Relaxed surfaces of Y6MgFe2 (Immm)

Miller indices refer to the conventional cell with roughly a = 9.5 Å, b = 9.7 Å, c = 10.2 Å. A slab's termination, or an adsorbate's site, needn't be the most stable one. Unless it was free, the lattice is the bulk crystal's, which may come from another functional.

A (110) slab with Fe2Mg3Y2 beyond the crystal's formula (Fe8Mg6Y20, net moment 8 μB), relaxed in r2SCAN:
34
Lattice="8.5724 0 0 -2.3763 8.2364 0 0 0 27.6222" pbc="T T F"
Mg 5.774 2.16 8.006
Y 3.253 6.805 8.488
Mg 0.561 3.227 8.738
Y 2.717 0.33 9.037
Y 6.739 5.524 9.03
Fe 0.961 5.836 9.795
Y 3.635 3.712 10.235
Fe 5.139 1.123 10.319
Fe 6.486 2.999 10.364
Y 7.992 0.458 10.532
Fe -0.473 6.817 11.293
Y 0.267 3.837 11.803
Y 2.604 6.92 11.8
Y 2.574 1.079 12.388
Y 5.852 5.482 12.356
Y 5.969 1.966 13.062
Mg 8.542 0.023 13.811
Mg 3.068 4.141 13.811
Y 0.166 6.315 14.56
Y 3.561 7.203 15.234
Y 0.284 2.799 15.267
Y 3.531 1.361 15.822
Y 5.869 4.445 15.819
Fe 6.609 1.465 16.33
Y -1.856 7.824 17.09
Fe -0.35 5.283 17.258
Fe 0.997 7.159 17.303
Y 2.501 4.569 17.387
Fe 5.175 2.446 17.827
Y -0.604 2.758 18.592
Y 3.418 7.952 18.586
Mg 5.574 5.055 18.884
Y 2.883 1.477 19.135
Mg 0.361 6.122 19.616

A (110) slab with Y12 beyond the crystal's formula (Fe12Mg6Y48, net moment 11.5 μB), relaxed in r2SCAN:
66
Lattice="8.5724 0 0 3.8197 16.4728 0 0 0 29.0007" pbc="T T F"
Mg 8.351 0.2 8.129
Y 3.207 10.474 8.548
Y 9.557 14.563 9
Y 0.968 3.27 9.088
Y 3.351 6.686 9.249
Y 6.934 11.39 9.189
Y 4.416 13.717 9.729
Y 2.922 0.182 9.806
Y 8.968 8.436 9.787
Y 5.99 1.967 9.874
Y 6.8 5.43 9.912
Fe 9.609 5.688 10.536
Fe 7.268 13.859 10.465
Fe 2.822 9.314 10.974
Fe 4.22 11.151 10.959
Y 9.888 11.828 11.09
Y 3.53 3.833 11.241
Y 5.662 8.622 11.245
Y 8.299 0.241 11.3
Fe 8.187 6.712 12.039
Fe 5.913 14.931 11.962
Y 8.882 15.251 12.304
Y 8.702 3.748 12.355
Y 6.496 11.996 12.499
Y 2.607 6.941 12.552
Y 2.513 1.062 13.11
Y 3.536 13.69 13.075
Y 5.864 5.569 13.218
Y 8.751 9.257 13.17
Y 5.983 1.962 13.685
Y 3.582 10.187 13.824
Mg 3.068 4.141 14.5
Mg 6.18 8.317 14.515
Mg 9.264 12.377 14.5
Mg 12.348 16.437 14.486
Y 6.373 14.568 15.177
Y 8.725 6.32 15.315
Y 8.844 2.713 15.783
Y 9.777 15.497 15.83
Y 3.623 7.22 15.891
Y 6.419 11.065 15.925
Y 3.528 1.341 16.449
Y 3.459 12.759 16.501
Y 6.006 4.533 16.646
Y 9.645 9.504 16.696
Fe 6.522 1.569 16.962
Fe 4.042 9.824 17.039
Y 6.409 8.041 17.7
Y 2.606 4.449 17.76
Y 4.294 16.133 17.755
Y 8.64 12.926 17.91
Fe 5.735 13.603 18.041
Fe 7.133 15.44 18.027
Fe 5.099 2.594 18.464
Fe 2.687 10.895 18.536
Y 7.908 2.851 19.089
Y 8.718 6.314 19.127
Y 3.214 8.1 19.195
Y 9.56 16.318 19.213
Y 5.54 11.038 19.272
Y 2.785 1.596 19.752
Y 11.594 13.365 19.812
Y 5.168 5.012 19.912
Y 8.971 10.192 20.001
Y 6.749 14.28 20.453
Mg 6.357 8.082 20.872

A (110) slab with Fe2Y18 beyond the crystal's formula (Fe10Mg4Y42, net moment 10.7 μB), relaxed in r2SCAN:
56
Lattice="10.3067 0 0 0 13.7008 0 0 0 27.6222" pbc="T T F"
Y 0 3.092 7.909
Y 3.138 1.264 8.704
Y 7.169 1.264 8.704
Y 3.329 4.712 9.03
Y 6.978 4.712 9.03
Y 1.903 11.436 9.326
Y 8.404 11.436 9.326
Fe 5.153 2.739 10.007
Y 0 5.895 10.079
Fe 1.191 3.284 10.324
Fe 9.116 3.284 10.324
Y 5.153 7.616 10.491
Y 0 0.544 10.577
Y 5.153 12.807 10.625
Fe 0 11.122 11.241
Fe 5.153 4.636 11.329
Y 1.868 8.955 11.755
Y 8.439 8.955 11.755
Y 3.232 2.059 11.945
Y 7.075 2.059 11.945
Y 2.659 5.497 12.295
Y 7.648 5.497 12.295
Y 2.221 12.307 12.538
Y 8.086 12.307 12.538
Y 0 3.168 13.082
Y 5.153 10.164 13.125
Mg 5.153 6.835 13.545
Mg 0 6.937 13.694
Mg 5.153 13.69 13.928
Mg 0 0.091 14.077
Y 5.153 3.758 14.54
Y 0 10.463 14.497
Y 2.932 8.32 15.084
Y 7.374 8.32 15.084
Y 2.495 1.429 15.327
Y 7.812 1.429 15.327
Y 1.922 4.867 15.677
Y 8.385 4.867 15.677
Y 3.286 11.672 15.867
Y 7.021 11.672 15.867
Fe 0 2.29 16.293
Fe 5.153 9.505 16.381
Y 5.153 6.382 17.045
Y 0 7.82 16.997
Y 0 13.011 17.131
Fe 3.962 3.642 17.298
Fe 6.344 3.642 17.298
Y 5.153 1.031 17.543
Fe 0 4.186 17.615
Y 3.25 9.19 18.296
Y 7.056 9.19 18.296
Y 1.825 2.214 18.592
Y 8.482 2.214 18.592
Y 2.016 5.661 18.918
Y 8.291 5.661 18.918
Y 5.153 3.834 19.713
